Relaxed structures from a DFT study of W substituting for Al at the (112)[1-10] symmetric tilt grain boundary in θ-CuAl2

They can include metastable forms and reference structures, such as a clean host or a free molecule. Learned potentials proposed many of the starting structures, and made any amorphous part.

A periodic cell (Al91Cu46W), relaxed in r2SCAN with the first 26 atoms held:
138
Lattice="8.4873 4.8752 0 0 9.7504 0 0 0 24.1337" pbc="T T T"
Cu 2.206 10.492 0.028
Al 5.259 6.214 0.235
Cu 5.397 8.657 0.212
Al 5.373 11.349 0.301
Al 1.018 3.475 0.866
Al 1.043 8.431 1.056
Cu 7.33 7.245 1.544
Cu 3.241 7.186 1.645
Cu 7.439 12.091 1.563
Cu 3.236 2.311 1.651
Al 3.938 4.649 1.85
Al 6.684 4.675 1.794
Al 3.839 9.618 1.832
Al 6.823 9.653 1.849
Cu 1.075 7.252 22.241
Cu 5.279 7.357 22.188
Al 4.603 9.841 22.171
Cu 5.276 12.266 22.185
Cu 1.073 2.346 22.286
Al 7.438 8.477 22.813
Al 7.352 13.242 23.09
Al 3.236 3.047 23.456
Al 3.141 7.976 23.458
Al 8.261 5.855 23.911
Al 8.46 10.733 23.936
Cu 2.489 5.522 24.067
Al 1.079 1.11 2.409
Al 1.127 5.888 2.399
Al 5.32 7.283 3.098
Al 5.34 12.118 3.081
Cu 7.447 6.028 3.749
Al 2.418 3.526 3.834
Cu 3.225 5.991 3.821
Al 2.434 8.395 3.828
Al 8.242 8.415 3.793
Cu 3.21 10.887 3.84
Cu 7.482 10.919 3.805
Al 8.249 13.319 3.778
Al 5.346 4.72 4.47
Al 5.333 9.607 4.474
Al 1.081 1.212 5.233
Al 1.11 6.077 5.234
Al 3.977 2.354 5.923
Cu 3.22 4.783 5.912
Cu 7.467 4.828 5.865
Al 3.986 7.23 5.905
Al 6.704 7.257 5.865
Cu 3.206 9.669 5.908
Cu 7.455 9.703 5.875
Al 6.689 12.146 5.882
Al 1.093 8.421 6.544
Al 1.087 3.561 6.562
Al 5.336 4.868 7.294
Al 5.33 9.754 7.309
Al 8.275 11 7.927
Cu 3.194 3.597 8.018
Al 2.444 6.043 7.997
Al 8.267 6.11 7.958
Cu 3.218 8.448 7.999
Cu 7.461 8.512 7.951
Al 2.44 10.92 8.009
Cu 7.465 13.365 7.965
Al 5.327 7.204 8.619
Al 5.318 12.109 8.642
Al 1.097 8.639 9.343
Al 1.068 3.724 9.402
Al 6.717 4.943 9.862
Al 6.798 9.901 9.893
Al 3.981 9.688 9.983
Cu 3.187 2.334 10.147
Al 3.814 4.778 10.114
Cu 3.151 7.232 10.143
Cu 7.382 7.332 10.103
Cu 7.394 12.285 10.215
Al 0.972 6.103 10.904
Al 1.079 1.406 11.116
Al 5.237 11.608 11.424
Al 5.376 6.561 11.451
Cu 5.757 9.019 11.829
Al 0.208 8.696 11.9
Al 8.276 8.698 11.902
Cu 6.319 4.135 12.151
Cu 3.094 5.957 12.305
Al 3.272 8.404 12.314
Al 3.03 3.317 12.38
W 7.437 11.106 12.849
Al 7.417 6.14 13.333
Cu 1.01 2.528 13.634
Cu 1.289 7.463 13.645
Al 1.345 5.016 13.684
Cu 5.269 7.454 13.746
Cu 5.133 12.395 13.734
Al 4.702 10.003 13.84
Al 4.641 5.046 13.92
Al 1.87 9.996 13.855
Al 7.327 8.887 14.431
Al 7.422 13.349 14.444
Al 3.115 2.516 15.159
Al 3.206 7.347 15.203
Al 0.266 1.337 15.845
Cu 1.022 3.767 15.813
Al 0.278 6.257 15.767
Cu 1.073 8.643 15.821
Al 6.077 11.149 15.832
Cu 5.269 3.767 15.916
Al 6.055 6.251 15.92
Cu 5.268 8.668 15.886
Al 3.145 5.028 16.548
Al 3.162 9.929 16.54
Al 7.395 8.573 17.249
Al 7.411 13.449 17.254
Al 1.782 2.509 17.905
Cu 1.016 4.952 17.907
Al 1.791 7.383 17.921
Cu 1.026 9.816 17.921
Cu 5.273 4.957 17.984
Al 4.507 7.408 17.957
Cu 5.278 9.856 17.97
Al 4.486 12.279 17.971
Al 7.394 6.226 18.578
Al 7.396 11.099 18.575
Al 3.142 4.863 19.369
Al 3.143 9.743 19.362
Cu 1.011 1.26 20.006
Al 0.205 3.64 19.972
Cu 1.013 6.132 19.997
Cu 5.271 6.169 20.05
Al 0.221 8.517 19.985
Al 6.044 3.695 20.054
Al 6.037 8.583 20.064
Cu 5.267 11.028 20.064
Al 3.134 2.517 20.688
Al 3.135 7.405 20.681
Al 7.391 5.939 21.378
Al 7.404 10.921 21.391
Al 1.728 4.754 21.9
Al 1.762 9.663 21.916
Al 4.536 4.933 22.073

A periodic cell (Al91Cu46W), relaxed in r2SCAN with the first 26 atoms held:
138
Lattice="8.4873 4.8752 0 0 9.7504 0 0 0 24.1337" pbc="T T T"
Cu 2.206 10.492 0.028
Al 5.259 6.214 0.235
Cu 5.397 8.657 0.212
Al 5.373 11.349 0.301
Al 1.018 3.475 0.866
Al 1.043 8.431 1.056
Cu 7.33 7.245 1.544
Cu 3.241 7.186 1.645
Cu 7.439 12.091 1.563
Cu 3.236 2.311 1.651
Al 3.938 4.649 1.85
Al 6.684 4.675 1.794
Al 3.839 9.618 1.832
Al 6.823 9.653 1.849
Cu 1.075 7.252 22.241
Cu 5.279 7.357 22.188
Al 4.603 9.841 22.171
Cu 5.276 12.266 22.185
Cu 1.073 2.346 22.286
Al 7.438 8.477 22.813
Al 7.352 13.242 23.09
Al 3.236 3.047 23.456
Al 3.141 7.976 23.458
Al 8.261 5.855 23.911
Al 8.46 10.733 23.936
Cu 2.489 5.522 24.067
Al 1.089 1.115 2.415
Al 1.127 5.884 2.4
Al 5.322 7.28 3.096
Al 5.348 12.117 3.085
Al 2.426 3.52 3.836
Cu 3.227 5.991 3.823
Cu 7.454 6.029 3.751
Al 2.448 8.394 3.837
Al 8.252 8.417 3.797
Cu 3.227 10.88 3.841
Cu 7.493 10.912 3.807
Al 8.256 13.314 3.773
Al 5.347 4.727 4.47
Al 5.359 9.596 4.482
Al 1.106 1.207 5.232
Al 1.115 6.075 5.242
Al 4.005 2.355 5.914
Cu 3.226 4.783 5.918
Cu 7.479 4.826 5.854
Al 3.998 7.221 5.915
Al 6.716 7.262 5.888
Cu 3.24 9.665 5.911
Cu 7.482 9.696 5.894
Al 6.715 12.133 5.878
Al 1.112 8.43 6.548
Al 1.114 3.544 6.568
Al 5.358 4.872 7.295
Al 5.357 9.743 7.322
Al 8.295 6.113 7.925
Cu 7.493 13.378 7.945
Cu 3.248 3.586 8.028
Al 2.475 6.027 8.024
Cu 3.22 8.448 7.995
Cu 7.495 8.489 7.986
Al 2.466 10.925 7.997
Al 8.299 10.992 7.975
Al 5.356 7.213 8.641
Al 5.36 12.091 8.641
Al 1.119 3.716 9.387
Al 1.116 8.663 9.388
Al 6.786 4.985 9.863
Al 6.792 9.837 9.897
Al 3.925 9.681 9.999
Al 3.964 4.768 10.104
Cu 3.232 7.226 10.131
Cu 3.189 2.335 10.161
Cu 7.428 7.356 10.198
Cu 7.416 12.237 10.164
Al 1.039 6.179 10.94
Al 1.103 1.332 11.044
Al 5.357 6.684 11.416
Al 5.267 11.457 11.444
Al 0.041 3.815 11.934
Cu 6.013 4.025 11.873
Al 0.016 8.793 11.885
Cu 6.101 9.092 12.124
Cu 3.141 6.037 12.343
Al 3.051 8.467 12.252
Al 3.225 3.362 12.388
W 7.497 6.226 12.95
Al 7.428 11.083 13.186
Cu 1.091 7.396 13.599
Cu 1.208 2.633 13.687
Cu 5.086 7.523 13.707
Al 4.881 5.075 13.776
Al 1.554 9.963 13.766
Cu 5.264 12.316 13.751
Al 1.647 5.026 13.883
Al 4.421 10.007 13.908
Al 7.386 13.704 14.396
Al 7.356 8.55 14.454
Al 3.176 2.529 15.191
Al 3.102 7.345 15.15
Al 0.23 1.387 15.763
Al 6.042 6.291 15.81
Cu 1.011 8.617 15.806
Cu 1.028 3.773 15.885
Cu 5.257 3.8 15.872
Al 0.23 6.23 15.86
Cu 5.215 8.666 15.882
Al 6.037 11.115 15.876
Al 3.107 9.912 16.524
Al 3.143 5.06 16.559
Al 7.383 13.436 17.238
Al 7.365 8.598 17.259
Al 1.786 2.505 17.927
Al 1.764 7.387 17.913
Cu 0.993 9.832 17.887
Al 4.499 12.289 17.94
Cu 1.009 4.947 17.954
Cu 5.275 4.978 17.951
Al 4.474 7.407 17.959
Cu 5.246 9.847 17.975
Al 7.383 6.233 18.558
Al 7.376 11.101 18.586
Al 3.12 9.741 19.349
Al 3.143 4.872 19.372
Cu 1.004 1.256 19.998
Al 0.195 3.632 19.986
Al 6.04 3.698 20.041
Cu 1 6.142 20.013
Cu 5.266 6.168 20.039
Al 0.211 8.527 19.982
Al 6.02 8.584 20.058
Cu 5.255 11.032 20.06
Al 3.127 2.52 20.684
Al 3.134 7.407 20.681
Al 7.388 5.929 21.367
Al 7.391 10.926 21.401
Al 1.725 4.755 21.907
Al 1.765 9.662 21.908
Al 4.538 4.931 22.065

A periodic cell (Al91Cu46W), relaxed in r2SCAN with the first 26 atoms held:
138
Lattice="8.4873 4.8752 0 0 9.7504 0 0 0 24.1337" pbc="T T T"
Cu 2.206 10.492 0.028
Al 5.259 6.214 0.235
Cu 5.397 8.657 0.212
Al 5.373 11.349 0.301
Al 1.018 3.475 0.866
Al 1.043 8.431 1.056
Cu 7.33 7.245 1.544
Cu 3.241 7.186 1.645
Cu 7.439 12.091 1.563
Cu 3.236 2.311 1.651
Al 3.938 4.649 1.85
Al 6.684 4.675 1.794
Al 3.839 9.618 1.832
Al 6.823 9.653 1.849
Cu 1.075 7.252 22.241
Cu 5.279 7.357 22.188
Al 4.603 9.841 22.171
Cu 5.276 12.266 22.185
Cu 1.073 2.346 22.286
Al 7.438 8.477 22.813
Al 7.352 13.242 23.09
Al 3.236 3.047 23.456
Al 3.141 7.976 23.458
Al 8.261 5.855 23.911
Al 8.46 10.733 23.936
Cu 2.489 5.522 24.067
Al 1.1 1.103 2.409
Al 1.146 5.872 2.402
Al 5.334 7.277 3.086
Al 5.363 12.126 3.073
Cu 7.476 6.03 3.743
Al 2.441 3.523 3.835
Cu 3.24 5.993 3.821
Al 2.456 8.398 3.831
Al 8.271 8.417 3.774
Cu 3.253 10.889 3.826
Cu 7.529 10.929 3.806
Al 8.277 13.329 3.764
Al 5.404 9.604 4.443
Al 5.384 4.73 4.463
Al 1.14 1.174 5.21
Al 1.155 6.169 5.285
Cu 7.52 4.817 5.842
Al 4.056 2.366 5.881
Cu 3.266 4.793 5.906
Al 4.063 7.224 5.877
Al 6.769 7.259 5.867
Cu 3.303 9.654 5.86
Cu 7.531 9.71 5.862
Al 6.763 12.166 5.898
Al 1.16 3.542 6.533
Al 1.172 8.513 6.772
Al 5.41 4.884 7.303
Al 5.425 9.76 7.274
Al 8.389 6.118 7.888
Cu 3.36 8.45 7.948
Cu 7.567 8.508 7.939
Al 2.56 10.91 7.893
Al 8.337 11.068 7.921
Cu 3.267 3.606 8.008
Al 2.523 6.078 7.969
Cu 7.521 13.436 8.005
Al 5.461 7.226 8.592
Al 5.375 12.127 8.599
Al 1.13 3.915 9.351
W 1.277 9.224 9.626
Al 6.793 9.972 9.817
Al 7.017 5.111 9.96
Cu 3.316 7.228 10.043
Al 4.026 9.69 9.959
Cu 3.11 2.321 10.095
Al 4.023 4.768 10.086
Cu 7.412 7.572 10.204
Cu 7.351 12.359 10.219
Al 1.063 6.431 10.646
Al 1.005 1.571 11.207
Al 5.356 6.768 11.365
Al 5.19 11.636 11.373
Al 0.034 4.098 11.858
Al 0.049 8.829 11.933
Cu 5.933 9.2 11.946
Cu 6.015 4.242 12.006
Al 2.782 8.51 12.086
Cu 3.072 6.031 12.246
Al 3.062 3.332 12.352
Al 7.361 11.232 12.943
Al 7.325 6.237 13.22
Cu 0.949 2.601 13.615
Cu 1.016 7.433 13.678
Cu 5.153 7.5 13.674
Cu 5.149 12.369 13.72
Al 4.405 9.989 13.798
Al 1.636 5.047 13.929
Al 4.541 5.067 13.937
Al 1.694 10.002 13.952
Al 7.273 8.81 14.425
Al 7.297 13.545 14.491
Al 3.062 2.55 15.134
Al 3.076 7.371 15.133
Cu 5.157 8.669 15.835
Al 5.95 11.117 15.839
Al 0.148 1.351 15.895
Cu 0.929 3.737 15.855
Cu 5.19 3.768 15.913
Al 0.139 6.224 15.86
Al 5.967 6.27 15.894
Cu 0.942 8.616 15.857
Al 3.069 5.055 16.54
Al 3.059 9.941 16.522
Al 7.297 8.56 17.261
Al 7.318 13.421 17.308
Al 1.73 2.495 17.932
Cu 0.954 4.932 17.933
Al 1.718 7.366 17.933
Cu 0.957 9.806 17.936
Cu 5.204 4.966 17.971
Al 4.426 7.404 17.959
Cu 5.195 9.842 17.95
Al 4.432 12.273 17.972
Al 7.338 6.219 18.594
Al 7.336 11.073 18.597
Al 3.094 4.865 19.371
Al 3.09 9.742 19.357
Cu 0.974 1.252 20.021
Al 0.169 3.626 19.998
Al 6.006 3.69 20.044
Cu 0.971 6.125 20.015
Al 0.186 8.51 20.016
Al 5.993 8.574 20.044
Cu 5.227 6.161 20.052
Cu 5.228 11.017 20.061
Al 3.113 2.512 20.69
Al 3.111 7.4 20.681
Al 7.36 5.934 21.384
Al 7.375 10.931 21.402
Al 1.714 4.752 21.908
Al 1.757 9.66 21.919
Al 4.53 4.932 22.081

A periodic cell (Al91Cu46W), relaxed in r2SCAN with the first 26 atoms held:
138
Lattice="8.4873 4.8752 0 0 9.7504 0 0 0 24.1337" pbc="T T T"
Cu 2.206 10.492 0.028
Al 5.259 6.214 0.235
Cu 5.397 8.657 0.212
Al 5.373 11.349 0.301
Al 1.018 3.475 0.866
Al 1.043 8.431 1.056
Cu 7.33 7.245 1.544
Cu 3.241 7.186 1.645
Cu 7.439 12.091 1.563
Cu 3.236 2.311 1.651
Al 3.938 4.649 1.85
Al 6.684 4.675 1.794
Al 3.839 9.618 1.832
Al 6.823 9.653 1.849
Cu 1.075 7.252 22.241
Cu 5.279 7.357 22.188
Al 4.603 9.841 22.171
Cu 5.276 12.266 22.185
Cu 1.073 2.346 22.286
Al 7.438 8.477 22.813
Al 7.352 13.242 23.09
Al 3.236 3.047 23.456
Al 3.141 7.976 23.458
Al 8.261 5.855 23.911
Al 8.46 10.733 23.936
Cu 2.489 5.522 24.067
Al 1.071 1.107 2.408
Al 1.117 5.885 2.392
Al 5.31 7.296 3.088
Al 5.33 12.129 3.074
Cu 7.431 6.04 3.747
Al 2.401 3.539 3.811
Cu 3.203 6.01 3.808
Al 2.414 8.409 3.819
Al 8.229 8.427 3.791
Cu 3.192 10.897 3.834
Cu 7.466 10.937 3.796
Al 8.232 13.33 3.779
Al 5.315 4.741 4.453
Al 5.314 9.616 4.459
Al 1.062 1.226 5.228
Al 1.079 6.099 5.221
Al 3.95 2.379 5.898
Cu 3.18 4.811 5.89
Cu 7.429 4.859 5.852
Al 3.951 7.253 5.899
Al 6.657 7.287 5.852
Cu 3.185 9.688 5.899
Cu 7.424 9.714 5.85
Al 6.644 12.165 5.86
Al 1.034 3.566 6.523
Al 1.061 8.451 6.529
Al 5.291 4.91 7.277
Al 5.308 9.788 7.314
Cu 7.384 8.522 7.945
Al 8.175 11.017 7.894
Cu 7.435 13.406 7.926
Cu 3.155 3.599 7.971
Al 2.391 6.074 7.956
Al 8.193 6.148 7.958
Cu 3.191 8.495 7.994
Al 2.414 10.941 7.994
Al 5.33 12.13 8.595
Al 5.305 7.241 8.659
Al 1.016 3.67 9.274
Al 1.048 8.733 9.306
Al 6.627 4.965 9.836
Al 3.847 4.761 9.992
Al 6.965 9.854 10.011
Cu 3.212 2.336 10.102
Cu 3.141 7.276 10.111
Al 3.996 9.649 10.055
Cu 7.324 7.316 10.213
Cu 7.357 12.357 10.205
Al 0.951 6.135 10.486
Al 1.101 1.383 10.929
Al 5.176 6.52 11.447
Al 5.259 11.581 11.388
W 0.371 3.925 11.84
Al 0.28 8.777 11.867
Cu 6.042 8.907 11.989
Cu 6.33 4.191 12.144
Cu 2.796 5.746 12.087
Al 3.068 3.212 12.39
Al 3.244 8.238 12.38
Al 7.647 11.071 12.712
Al 7.529 6.389 12.79
Cu 1.17 7.406 13.701
Cu 5.295 12.308 13.694
Cu 1.134 2.408 13.812
Cu 5.328 7.4 13.772
Al 4.536 5.03 13.873
Al 1.908 9.886 13.934
Al 4.635 9.932 13.857
Al 1.652 4.941 13.995
Al 7.495 8.725 14.347
Al 7.467 13.53 14.427
Al 3.221 2.466 15.184
Al 3.218 7.336 15.192
Al 0.264 1.269 15.877
Cu 1.048 3.67 15.944
Cu 5.335 3.728 15.866
Al 0.289 6.194 15.915
Al 6.064 6.192 15.877
Cu 1.083 8.575 15.874
Cu 5.366 8.63 15.87
Al 6.107 11.083 15.873
Al 3.176 4.996 16.528
Al 3.208 9.861 16.558
Al 7.432 8.53 17.286
Al 7.428 13.405 17.278
Al 4.553 7.373 17.949
Cu 1.054 9.78 17.942
Al 4.543 12.238 17.95
Al 1.841 2.453 17.987
Cu 1.068 4.906 17.979
Cu 5.287 4.918 17.964
Al 1.84 7.341 17.96
Cu 5.316 9.814 17.973
Al 7.412 6.177 18.585
Al 7.427 11.06 18.602
Al 3.177 4.846 19.386
Al 3.174 9.728 19.363
Cu 1.023 1.223 20.028
Al 0.223 3.605 20.008
Cu 1.032 6.115 20.031
Cu 5.291 6.144 20.046
Al 0.234 8.491 20.003
Al 6.06 3.675 20.055
Al 6.051 8.559 20.071
Cu 5.292 11.004 20.072
Al 3.144 2.491 20.692
Al 3.154 7.389 20.685
Al 7.393 5.934 21.38
Al 7.411 10.931 21.406
Al 1.736 4.746 21.919
Al 1.755 9.655 21.935
Al 4.549 4.925 22.07

A periodic cell (Al91Cu46W), relaxed in r2SCAN with the first 26 atoms held:
138
Lattice="8.4873 4.8752 0 0 9.7504 0 0 0 24.1337" pbc="T T T"
Cu 2.206 10.492 0.028
Al 5.259 6.214 0.235
Cu 5.397 8.657 0.212
Al 5.373 11.349 0.301
Al 1.018 3.475 0.866
Al 1.043 8.431 1.056
Cu 7.33 7.245 1.544
Cu 3.241 7.186 1.645
Cu 7.439 12.091 1.563
Cu 3.236 2.311 1.651
Al 3.938 4.649 1.85
Al 6.684 4.675 1.794
Al 3.839 9.618 1.832
Al 6.823 9.653 1.849
Cu 1.075 7.252 22.241
Cu 5.279 7.357 22.188
Al 4.603 9.841 22.171
Cu 5.276 12.266 22.185
Cu 1.073 2.346 22.286
Al 7.438 8.477 22.813
Al 7.352 13.242 23.09
Al 3.236 3.047 23.456
Al 3.141 7.976 23.458
Al 8.261 5.855 23.911
Al 8.46 10.733 23.936
Cu 2.489 5.522 24.067
Al 1.087 1.112 2.407
Al 1.132 5.883 2.395
Al 5.322 7.303 3.084
Al 5.345 12.13 3.076
Cu 7.453 6.049 3.74
Al 2.423 3.543 3.831
Cu 3.234 6.013 3.815
Al 2.442 8.415 3.833
Al 8.255 8.435 3.784
Cu 3.224 10.904 3.837
Cu 7.489 10.938 3.795
Al 8.26 13.334 3.767
Al 5.351 4.74 4.457
Al 5.349 9.623 4.466
Al 1.098 1.239 5.219
Al 1.115 6.113 5.219
Cu 7.478 4.862 5.84
Al 4 2.393 5.909
Cu 3.225 4.825 5.906
Al 3.991 7.267 5.907
Al 6.711 7.293 5.859
Cu 3.232 9.71 5.91
Cu 7.471 9.73 5.861
Al 6.708 12.175 5.866
Al 1.101 3.586 6.537
Al 1.107 8.457 6.526
Al 5.353 4.925 7.266
Al 5.354 9.809 7.31
Al 8.269 6.152 7.937
Cu 7.483 8.543 7.938
Al 8.288 11.041 7.909
Cu 7.483 13.415 7.933
Cu 3.214 3.651 8
Al 2.447 6.098 7.993
Cu 3.224 8.517 7.999
Al 2.445 10.984 7.99
Al 5.338 7.258 8.6
Al 5.352 12.163 8.627
Al 1.094 8.721 9.335
Al 1.073 3.745 9.375
Al 6.673 4.983 9.811
Al 6.79 9.927 9.838
Al 3.96 9.752 10.014
Cu 3.22 2.41 10.112
Al 3.825 4.838 10.107
Cu 3.172 7.295 10.118
Cu 7.399 7.38 10.13
Cu 7.418 12.331 10.219
Al 1.018 6.2 10.87
Al 1.164 1.448 11.06
Al 5.32 6.65 11.366
Al 5.266 11.667 11.387
Al 8.37 8.739 11.926
Al 0.181 8.87 11.856
Cu 5.884 9.082 11.891
Cu 6.248 4.278 12.098
Al 3.184 8.492 12.272
Al 3.111 3.357 12.364
Cu 3.067 6.059 12.365
Al 7.4 11.148 13.059
Al 7.393 6.356 13.202
Cu 1.118 2.519 13.611
Cu 1.117 7.471 13.586
Cu 5.139 7.459 13.687
Cu 5.245 12.406 13.696
Al 1.454 4.996 13.806
Al 4.605 5.037 13.947
Al 1.85 9.971 13.906
Al 4.689 10.001 13.855
W 7.366 8.919 14.438
Al 7.392 13.634 14.443
Al 3.199 2.493 15.131
Al 3.095 7.314 15.137
Al 0.225 1.406 15.8
Cu 0.986 8.573 15.808
Cu 1.12 3.714 15.864
Cu 5.317 3.722 15.902
Al 0.233 6.129 15.883
Al 6.051 6.329 15.864
Cu 5.147 8.632 15.895
Al 6.069 11.028 15.896
Al 3.159 5.004 16.548
Al 3.116 9.885 16.545
Al 7.382 8.591 17.171
Al 7.397 13.363 17.293
Al 1.804 2.456 17.926
Cu 5.285 4.945 17.949
Al 1.757 7.337 17.931
Cu 0.992 9.793 17.887
Cu 1.047 4.888 17.971
Al 4.469 7.37 17.961
Cu 5.239 9.802 18.005
Al 4.509 12.24 17.969
Al 7.388 6.257 18.542
Al 7.388 11.014 18.618
Al 3.162 4.855 19.386
Al 3.116 9.728 19.369
Cu 1 1.226 20.003
Al 0.201 3.606 19.983
Al 6.041 3.675 20.048
Cu 1.016 6.115 20.024
Cu 5.274 6.143 20.045
Al 0.218 8.493 19.988
Al 6.033 8.558 20.062
Cu 5.254 11.011 20.077
Al 3.126 2.496 20.693
Al 3.138 7.384 20.691
Al 7.39 5.935 21.361
Al 7.397 10.923 21.4
Al 1.726 4.744 21.913
Al 1.754 9.657 21.919
Al 4.543 4.928 22.072

A periodic cell (Al91Cu46W), relaxed in r2SCAN with the first 26 atoms held:
138
Lattice="8.4873 4.8752 0 0 9.7504 0 0 0 24.1337" pbc="T T T"
Cu 2.206 10.492 0.028
Al 5.259 6.214 0.235
Cu 5.397 8.657 0.212
Al 5.373 11.349 0.301
Al 1.018 3.475 0.866
Al 1.043 8.431 1.056
Cu 7.33 7.245 1.544
Cu 3.241 7.186 1.645
Cu 7.439 12.091 1.563
Cu 3.236 2.311 1.651
Al 3.938 4.649 1.85
Al 6.684 4.675 1.794
Al 3.839 9.618 1.832
Al 6.823 9.653 1.849
Cu 1.075 7.252 22.241
Cu 5.279 7.357 22.188
Al 4.603 9.841 22.171
Cu 5.276 12.266 22.185
Cu 1.073 2.346 22.286
Al 7.438 8.477 22.813
Al 7.352 13.242 23.09
Al 3.236 3.047 23.456
Al 3.141 7.976 23.458
Al 8.261 5.855 23.911
Al 8.46 10.733 23.936
Cu 2.489 5.522 24.067
Al 1.069 1.116 2.403
Al 1.119 5.883 2.395
Al 5.309 7.304 3.086
Al 5.332 12.137 3.076
Cu 7.424 6.053 3.737
Al 2.391 3.548 3.813
Cu 3.204 6.019 3.811
Al 2.421 8.419 3.813
Al 8.228 8.436 3.796
Cu 3.192 10.908 3.822
Cu 7.471 10.94 3.793
Al 8.236 13.339 3.766
Al 5.306 4.749 4.461
Al 5.314 9.63 4.462
Al 1.056 1.243 5.21
Al 1.079 6.116 5.23
Cu 7.417 4.859 5.825
Al 6.651 7.295 5.841
Al 6.647 12.188 5.845
Al 3.932 2.395 5.895
Cu 3.175 4.829 5.896
Al 3.941 7.276 5.913
Cu 3.18 9.703 5.888
Cu 7.425 9.744 5.862
Al 1.046 3.586 6.534
Al 1.046 8.474 6.487
Al 5.285 4.967 7.307
Al 5.292 9.812 7.276
Al 8.168 6.148 7.893
Cu 7.408 8.519 7.918
Al 8.204 11.048 7.905
Cu 7.345 13.452 7.947
Cu 3.159 3.628 7.975
Al 2.404 6.108 7.968
Cu 3.196 8.534 8.024
Al 2.396 10.953 7.955
Al 5.281 12.161 8.617
Al 5.262 7.289 8.673
Al 1.004 8.516 9.158
Al 1 3.61 9.347
Al 6.708 9.865 9.81
Al 3.721 4.761 10.043
Cu 3.118 2.371 10.102
Al 7.329 4.964 10.167
Cu 3.151 7.247 10.202
Cu 7.299 7.421 10.168
Cu 7.29 12.214 10.177
Al 3.146 9.697 10.372
Al 0.935 6.076 10.582
Al 1.04 1.474 11.207
Al 5.355 6.323 11.43
Al 5.134 11.406 11.368
Cu 5.415 8.829 11.539
W 0.767 8.64 11.714
Al 8.259 8.773 11.98
Cu 6.472 3.913 12.146
Cu 2.914 5.744 12.189
Al 3.084 3.203 12.384
Al 3.257 8.13 12.57
Al 7.613 11.33 12.675
Al 7.58 5.994 13.12
Cu 1.029 2.555 13.687
Cu 5.434 7.41 13.699
Cu 5.297 12.22 13.701
Al 4.757 4.95 13.806
Cu 1.262 7.205 13.846
Al 1.799 9.903 13.856
Al 4.64 9.895 13.872
Al 1.855 4.888 14.127
Al 7.577 13.395 14.437
Al 7.47 8.854 14.545
Al 3.194 2.416 15.119
Al 3.297 7.263 15.304
Al 0.303 1.23 15.867
Cu 5.364 3.674 15.856
Al 0.287 6.155 15.944
Al 6.105 6.151 15.871
Cu 1.126 8.54 15.9
Cu 5.372 8.58 15.886
Al 6.094 11.039 15.893
Cu 1.059 3.604 15.962
Al 3.2 9.847 16.524
Al 3.222 4.903 16.594
Al 7.461 13.366 17.291
Al 7.424 8.493 17.35
Al 1.857 2.414 17.987
Cu 1.074 4.876 17.979
Cu 5.328 4.878 17.956
Al 1.852 7.314 18.002
Al 4.569 7.33 17.952
Cu 1.067 9.746 17.966
Cu 5.3 9.783 17.988
Al 4.555 12.21 17.96
Al 7.429 6.139 18.599
Al 7.425 11.021 18.615
Al 3.189 4.827 19.392
Al 3.18 9.709 19.376
Cu 1.034 1.21 20.036
Al 0.229 3.583 20.014
Cu 1.031 6.086 20.04
Cu 5.298 6.121 20.047
Al 0.24 8.47 20.022
Al 6.067 3.657 20.058
Al 6.061 8.544 20.079
Cu 5.296 10.991 20.078
Al 3.151 2.481 20.697
Al 3.154 7.362 20.689
Al 7.399 5.947 21.384
Al 7.409 10.922 21.412
Al 1.733 4.741 21.929
Al 1.755 9.651 21.942
Al 4.558 4.923 22.079
